Relaxed surfaces of SOF2 (P21/c)

Miller indices refer to the conventional cell with roughly a = 5.2 Å, b = 7.1 Å, c = 14.6 Å, beta = 97.4°. A slab's termination, or an adsorbate's site, needn't be the most stable one. Unless it was free, the lattice is the bulk crystal's, which may come from another functional.

A (110) slab (48 F, 24 O and 24 S atoms), relaxed in r2SCAN+rVV10:
96
Lattice="8.4394 0 0 1.2565 13.9138 0 0 0 26.3361" pbc="T T F"
F 6.663 4.902 6.706
O 1.114 4.015 7.062
F 2.864 5.681 7.092
F 4.18 12.507 7.72
O 6.538 2.811 7.908
S 2.167 4.484 7.9
F 9.066 11.937 7.925
S 6.75 4.203 8.14
F 5.493 0.182 8.335
F 0.841 0.977 8.296
S 7.672 11.259 8.344
O 7.932 9.855 8.39
F 5.313 4.784 8.582
S 3.666 11.309 8.64
O 3.668 1.682 8.843
F 1.466 5.506 8.936
F 7.111 7.091 9.1
O 4.834 10.797 9.29
F 3.242 7.849 9.363
S 4.815 1.104 9.465
F 2.982 12.289 9.694
F 7.782 11.77 9.85
S 0.93 1.311 9.851
O 0.776 2.731 9.951
S 1.831 8.251 10.018
F 7.913 0.705 10.14
S 6.44 7.997 10.24
F 5.517 13.735 10.263
O 2 9.615 10.42
F 3.543 4.502 10.834
F 5.685 6.756 10.9
O 6.441 3.628 11.129
O 7.507 8.319 11.138
F 8.228 5.247 11.26
F 2.089 7.382 11.326
O 3.506 2.356 11.939
F 1.253 12.148 11.947
S 7.51 4.021 11.995
F 6.004 11.299 12.057
S 3.65 3.749 12.238
O 4.726 9.269 12.318
F 6.215 0.462 12.404
S 4.56 10.69 12.385
F 3.795 13.595 12.528
F 2.191 4.232 12.693
S 9.094 10.897 12.745
O 0.683 1.182 12.88
F 6.823 4.984 13.084
F 4.064 6.536 13.252
O 1.764 10.338 13.456
S 1.793 0.623 13.591
F 8.696 7.288 13.643
F 8.348 11.839 13.808
F 4.671 11.058 13.932
S 6.326 0.83 13.951
O 6.161 2.251 14.018
S 7.236 7.771 14.098
F 4.882 0.221 14.28
S 3.377 7.499 14.342
O 7.38 9.164 14.397
F 2.45 13.286 14.389
F 8.798 4.138 15.01
F 2.658 6.273 15.076
O 3.379 3.201 15.198
O 4.446 7.892 15.207
F 5.202 4.764 15.436
F 7.344 7.018 15.502
O 0.447 1.905 15.916
S 4.447 3.523 16.096
F 6.626 11.699 16.074
F 2.973 10.815 16.196
S 0.616 3.269 16.318
O 1.671 8.789 16.386
S 1.517 10.209 16.486
F 4.361 13.664 16.486
F 9.161 13.145 16.642
S 6.071 10.416 16.871
O 6.053 0.723 17.046
F 7.645 3.671 16.974
F 3.775 4.429 17.236
F 0.981 6.014 17.4
O 7.219 9.837 17.493
S 7.22 0.211 17.696
F 5.573 6.736 17.754
O 2.955 1.665 17.946
S 3.214 0.261 17.992
F 1.606 10.543 18.04
F 5.394 11.338 18.001
S 4.136 7.317 18.196
S 8.72 7.036 18.436
O 4.349 8.709 18.428
F 3.077 13.496 18.411
F 7.963 12.927 18.616
F 8.022 5.839 19.244
O 1.333 7.505 19.274
F 4.223 6.618 19.63

A (11-1) slab (48 F, 24 O and 24 S atoms), relaxed in r2SCAN+rVV10 with the first 38 atoms held:
96
Lattice="8.4394 0 0 -1.8811 14.0323 0 0 0 26.7161" pbc="T T F"
F -0.147 7.43 11.058
F 8.066 2.715 11.262
O 6.533 5.805 11.348
F 1.766 0.405 11.488
O 1.707 12.866 11.601
F 4.326 1.97 11.69
F 4.552 13.708 11.884
S 7.572 6.448 12.094
S 3.724 6.239 12.381
O 3.581 4.817 12.478
F 4.043 9.213 12.495
F 2.256 6.824 12.628
F 0.192 10.051 12.717
F 6.844 7.663 12.85
O -1.134 12.058 12.867
S -1.277 10.636 12.964
S 3.314 10.427 13.251
F 6.334 3.167 13.461
F 0.003 0.873 13.655
O 0.74 4.009 13.744
F 2.562 2.438 13.857
O 4.353 11.07 13.997
F 4.701 0.128 14.083
F 2.594 9.445 14.287
O 6.193 5.333 14.508
F -1.221 10.31 14.529
S 1.372 13.632 14.508
S 1.824 3.651 14.607
F 0.531 7.276 14.832
S 5.925 13.935 14.755
S 6.377 3.954 14.853
O 1.556 12.253 14.853
F 5.155 8.141 15.074
F 4.929 3.426 15.279
O 3.396 6.516 15.364
F 7.068 1.116 15.504
O -1.43 13.576 15.618
F 1.188 2.68 15.706
F 6.763 5.706 6.759
F 2.972 6.625 6.946
O 1.221 5.01 7.349
S 2.26 5.695 8.043
S 6.859 5.479 8.337
F 7.049 8.628 8.294
O 6.68 4.08 8.543
F 3.332 9.326 8.549
F 5.408 6.137 8.584
F 1.541 6.964 8.742
S 1.884 9.898 8.939
O 2.032 11.319 8.949
S 6.397 9.768 9.215
F 0.987 2.484 9.408
F 3.104 0.119 9.618
O 3.816 3.283 9.729
F 5.637 1.693 9.798
O -0.943 10.338 9.932
F 5.864 13.444 9.984
F 5.728 8.721 10.203
S 4.929 2.928 10.548
O 0.883 4.632 10.497
F 2.016 9.43 10.458
S 4.439 12.922 10.506
S 1.068 3.245 10.805
F 3.67 6.57 10.818
O 4.657 11.544 10.837
S 0.608 13.214 10.752
F 3.297 0.388 15.897
S 4.456 7.136 16.1
S 0.638 6.932 16.383
O 0.467 5.512 16.476
F 0.915 9.889 16.534
F -0.812 7.533 16.713
F 5.553 10.783 16.741
O 4.205 12.782 16.85
F 3.757 8.328 16.915
S 4.083 11.364 17.014
S 0.256 11.122 17.348
F 3.12 3.63 17.547
F 5.278 1.632 17.795
O 6.046 4.729 17.828
F 7.856 3.138 17.89
O 1.354 11.743 18.015
F 1.569 0.892 18.086
O 3.019 5.869 18.44
F -0.405 10.139 18.421
S 0.164 0.269 18.566
S 7.186 4.382 18.622
F 4.188 11.103 18.579
S 4.71 0.543 18.832
O -1.453 12.928 18.847
S 3.23 4.521 18.863
F 1.81 4.021 19.42
O 5.819 0.164 19.642
F 3.928 1.669 19.689
F 6.617 3.493 19.819
F 0.243 1.024 19.975

A (010) slab (32 F, 16 O and 16 S atoms), relaxed in r2SCAN+rVV10:
64
Lattice="5.1458 0 0 2.0607 13.8176 0 0 0 27.3999" pbc="T T F"
O 4.43 11.633 6.573
F 2.831 8.546 7.575
F 5.667 8.628 7.612
S 4.391 12.022 7.939
F 3.164 13.076 8.059
F 5.476 13.208 8.098
O 1.759 10.531 8.434
S 1.708 9.108 8.564
S 0.498 1.995 8.746
O 5.407 3.393 8.949
F 1.743 6.102 9.114
F 4.061 6.141 9.066
S 2.926 5.029 9.17
F 1.985 1.752 9.296
F 4.968 1.253 9.976
O 4.238 9.28 10.152
O 2.956 4.568 10.524
F 2.835 12.211 10.915
F 5.666 12.211 10.935
F 3.128 7.614 11.505
F 5.444 7.678 11.494
S 4.251 8.758 11.482
O 1.684 10.266 11.76
S 6.833 11.692 11.894
S 5.558 4.786 12.116
O 5.591 3.366 12.304
F 1.92 0.711 12.425
F 4.227 0.764 12.621
S 3.042 1.842 12.56
F 4.394 5.31 13.077
F 1.561 5.369 13.059
O 4.275 11.476 13.504
O 2.931 2.341 13.896
F 5.646 8.448 14.341
F 2.812 8.508 14.323
S 4.165 11.976 14.84
F 2.98 13.054 14.779
F 5.286 13.107 14.975
O 1.615 10.451 15.096
S 1.649 9.031 15.284
S 0.373 2.126 15.505
O 5.522 3.552 15.64
S 2.955 5.06 15.918
F 1.763 6.14 15.906
F 4.078 6.203 15.895
F 1.54 1.607 16.465
F 4.372 1.606 16.485
O 4.251 9.249 16.876
O 2.968 4.538 17.248
F 2.239 12.564 17.424
F 5.222 12.066 18.104
S 4.28 8.788 18.23
F 3.146 7.677 18.334
F 5.463 7.716 18.286
O 1.8 10.425 18.451
S 6.708 11.823 18.654
S 5.498 4.709 18.836
O 5.447 3.286 18.966
F 1.731 0.609 19.302
F 4.042 0.742 19.341
S 2.816 1.796 19.461
F 1.54 5.189 19.788
F 4.376 5.272 19.825
O 2.777 2.184 20.826

A (021) slab (64 F, 32 O and 32 S atoms), relaxed in r2SCAN+rVV10:
128
Lattice="5.1458 0 0 -1.0244 28.4332 0 0 0 25.9013" pbc="T T F"
O 1.395 27.56 6.616
F 4.001 7.873 6.937
F 1.687 7.987 6.998
O 4.01 11.078 7.01
S 2.439 21.298 7.124
S 2.802 6.898 7.307
F 0.351 14.39 7.276
F 2.663 14.383 7.278
O 2.589 19.9 7.384
O 0.162 5.191 7.523
F 1.143 0.944 7.586
F 3.453 1.091 7.6
S 0.417 3.792 7.68
F 0.986 21.681 7.674
S 1.346 28.345 7.8
S 0.028 18.233 8.065
F 4.068 17.1 8.223
F 1.239 17.208 8.236
F 1.91 3.703 8.261
S 1.507 14.083 8.341
F 3.195 22.048 8.296
S 4.067 11.032 8.43
F -0.231 24.822 8.394
F 2.608 24.966 8.382
O 1.5 12.667 8.522
O 3.888 26.999 8.636
O 2.832 6.764 8.731
F 0.137 10.031 8.79
F 2.971 9.945 8.887
F 4.902 3.376 9.064
S 3.805 25.679 9.176
O -0.01 18.989 9.278
O 4.086 14.277 9.926
S 0.309 7.402 10.204
F 1.176 23.071 10.51
F 0.852 0.881 10.591
F 3.683 0.902 10.623
F 4.011 23.097 10.69
O 1.21 26.263 10.67
O 0.366 6.082 10.762
F 2.851 16.105 10.906
F 0.019 16.212 10.892
O 2.579 20.466 10.856
S 0.031 22.014 10.859
F 4.274 8.132 10.993
F 1.439 8.233 10.966
S 2.596 19.038 10.98
S 4.064 15.065 11.117
F 2.623 11.56 11.345
S 2.97 4.671 11.408
F 0.309 11.56 11.356
F 1.847 3.537 11.51
S 4.854 0.647 11.681
F 4.15 3.633 11.724
O 1.471 13.649 11.688
O 3.82 27.669 11.924
F 1.446 18.684 12.028
F 3.76 18.72 12.024
S 1.257 26.137 12.095
S 1.471 12.296 12.162
O 0.122 21.787 12.268
F 2.455 25.106 12.381
F 0.142 25.049 12.463
O 2.842 5.451 12.6
O 2.304 0.843 13.301
F 3.979 9.679 13.438
F 1.666 9.622 13.521
O 4 12.94 13.633
S 2.651 22.432 13.739
S 2.865 8.59 13.807
F 0.361 16.008 13.877
F 2.676 16.044 13.873
O 0.302 7.059 13.977
F 0.996 2.662 14.177
S 0.292 5.647 14.22
O 2.651 21.078 14.214
F 3.299 2.758 14.392
S 2.175 1.623 14.494
F 3.812 23.168 14.545
F 1.499 23.168 14.557
S 0.058 19.662 14.785
S 1.526 15.689 14.922
F 2.683 26.495 14.935
F -0.153 26.595 14.908
S 4.09 12.714 15.042
O 1.542 14.262 15.045
F 4.102 18.516 15.009
F 1.271 18.623 14.995
O 4.78 0.213 15.14
O 2.912 8.465 15.231
F 0.111 11.63 15.211
F 1.462 5.393 15.279
F 4.294 5.413 15.31
F 2.946 11.656 15.392
S 3.813 27.326 15.698
O 0.036 20.45 15.975
O 4.131 15.739 16.623
S 0.316 9.049 16.726
F 0.244 2.919 16.838
F 1.151 24.783 17.014
F 3.985 24.697 17.112
O 1.289 27.964 17.17
O 0.233 7.729 17.266
O 2.621 22.061 17.38
F 1.513 9.762 17.519
F 4.352 9.905 17.507
S 0.055 23.696 17.471
F 3.236 2.592 17.641
F 0.927 12.68 17.605
S 2.615 20.644 17.561
F 2.882 17.52 17.665
F 0.054 17.628 17.679
S 4.094 16.495 17.836
S 2.776 6.383 18.102
S 4.729 2.503 18.222
F 3.135 13.047 18.227
F 1.692 5.204 18.302
F 4.003 5.35 18.316
O 4.984 1.103 18.378
O 1.532 14.828 18.517
F 1.459 20.345 18.623
F 3.77 20.338 18.625
S 1.319 27.83 18.595
S 1.682 13.43 18.778
O 0.112 23.649 18.891
F 2.434 26.741 18.903
F 0.121 26.855 18.964
O 2.726 7.168 19.286

A (011) slab (32 F, 16 O and 16 S atoms), relaxed in r2SCAN+rVV10:
64
Lattice="5.1458 0 0 2.0607 15.3515 0 0 0 28.0791" pbc="T T F"
O 2.837 12.371 6.843
S 2.818 12.859 8.178
O 2.136 0.541 8.719
O 4.745 6.907 8.668
S 5.209 5.564 8.806
F 4.257 12.5 8.802
F 0.979 2.636 9.115
F 3.289 2.643 9.072
F 2.086 11.716 9.056
F 1.558 5.674 9.385
S 2.151 1.646 9.617
F 4.622 5.042 10.196
F 3.753 9.523 10.314
S 5.354 9.412 10.352
O 4.713 0.605 10.807
F 5.672 13.819 10.97
F 2.838 13.881 11.034
F 5.508 10.756 11.19
O 5.634 8.354 11.275
S 6.779 14.774 11.611
F 0.742 3.169 12.218
F 3.573 3.178 12.24
S 3.065 6.999 12.212
F 1.951 5.912 12.57
F 4.255 6.076 12.759
O 2.144 0.316 12.95
O 2.928 8.033 13.19
S 4.741 3.14 13.327
F 1.799 12.31 13.279
F 4.117 12.376 13.256
S 2.996 11.329 13.7
O 4.74 1.806 13.847
O 5.552 9.852 14.233
S 2.15 0.33 14.379
S 5.551 8.518 14.752
F 3.089 14.634 14.824
F 5.408 14.7 14.8
O 2.217 3.625 14.889
O 3.002 11.342 15.13
F 0.89 5.582 15.32
F 3.195 5.746 15.509
F 1.573 8.48 15.839
S 2.08 4.66 15.867
F 4.404 8.489 15.861
S 5.573 12.236 16.468
O 4.658 3.304 16.804
F 4.784 0.903 16.89
F 4.369 13.129 17.045
F 6.68 13.191 17.11
O 5.578 11.053 17.272
S 4.938 2.246 17.727
F 1.393 2.136 17.765
F 5.669 6.616 17.883
S 2.995 10.012 18.462
F 3.588 5.984 18.694
F 1.857 9.016 19.007
F 4.167 9.022 18.964
F 5.12 15.294 19.023
S 5.083 6.094 19.273
F 2.949 14.51 19.277
O 5.547 4.752 19.411
O 3.01 11.117 19.36
S 4.389 14.151 19.901
O 4.369 14.638 21.236

A (012) slab (48 F, 24 O and 24 S atoms), relaxed in r2SCAN+rVV10 with the first 47 atoms held:
96
Lattice="5.1458 0 0 2.0607 19.2328 0 0 0 29.5119" pbc="T T F"
S 5.659 16.309 11.338
O 2.053 3.566 11.606
F 6.801 17.396 11.606
F 4.49 17.355 11.652
F 1.686 12.337 11.855
F 4.521 12.29 11.894
O 4.662 5.393 12.033
F 3.137 9.617 12.341
F 5.968 9.524 12.365
O 2.062 7.462 12.488
O 5.693 15.434 12.472
S 2.091 4.136 12.918
F 2.106 0.683 13.046
F 4.938 0.656 13.137
S 2.025 8.756 13.101
F 3.293 3.375 13.663
S 3.121 14.508 13.699
F 0.979 3.348 13.754
S 3.055 19.128 13.882
O 4.599 7.83 14.328
O 3.084 15.802 14.312
F 4.324 13.74 14.435
F 2.009 13.647 14.459
O 5.629 17.871 14.767
F 3.46 10.927 14.945
F 5.771 10.974 14.906
F 0.656 5.909 15.148
O 1.032 0.466 15.194
F 3.49 5.868 15.194
S 4.632 6.955 15.462
S 5.663 16.71 15.605
S 4.629 11.207 16.001
S 3.599 1.729 16.143
F 4.741 2.816 16.411
O 2.053 8.219 16.411
F 2.429 2.775 16.458
F 4.521 16.943 16.7
F 6.832 16.99 16.66
O 4.662 10.046 16.838
F 3.137 14.27 17.146
F 5.968 14.177 17.17
O 3.632 0.854 17.277
O 2.062 12.115 17.294
S 2.091 8.789 17.724
F 2.106 5.336 17.851
F 4.938 5.309 17.943
S 2.025 13.409 17.906
O 3.86 18.109 6.809
S 4.146 18.711 8.066
F 4.247 15.256 8.259
F 1.932 15.36 8.264
F 5.522 18.041 8.576
S 3.031 9.715 8.754
S 3.055 14.513 9.009
F 3.276 17.91 9.149
F 4.401 9.049 9.242
O 3.019 11.025 9.327
O 4.481 3.018 9.38
F 2.133 8.81 9.697
O 5.627 13.161 9.932
F 3.486 6.204 10.088
F 5.798 6.237 10.076
F 0.638 1.218 10.338
O 3.077 14.999 10.355
F 3.479 1.097 10.471
S 4.585 2.264 10.583
S 5.663 12.034 10.814
S 4.644 6.511 11.143
F 3.281 8.031 18.472
S 3.114 19.18 18.536
F 0.967 8.027 18.555
S 0.995 4.566 18.713
O 1.041 1.239 19.145
O 4.557 12.434 19.157
F 1.978 18.343 19.3
F 4.293 18.375 19.285
F 5.867 15.806 19.475
O 3.583 3.3 19.559
F 3.601 15.492 19.841
O 1.035 5.161 20.01
F 4.56 10.183 20.007
S 4.748 11.715 20.379
S 3.589 2.2 20.473
F 6.34 11.576 20.535
S 4.897 15.756 20.743
S 3.605 6.418 21.089
F 2.467 7.533 21.332
F 4.776 7.485 21.358
O 5.172 14.516 21.396
F 2.437 2.507 21.529
F 4.749 2.516 21.522
F 3.108 19.159 21.918
O 3.574 5.568 22.23
O 2.328 16.897 22.251
F 5.996 18.806 22.345
S 2.247 18.196 22.839
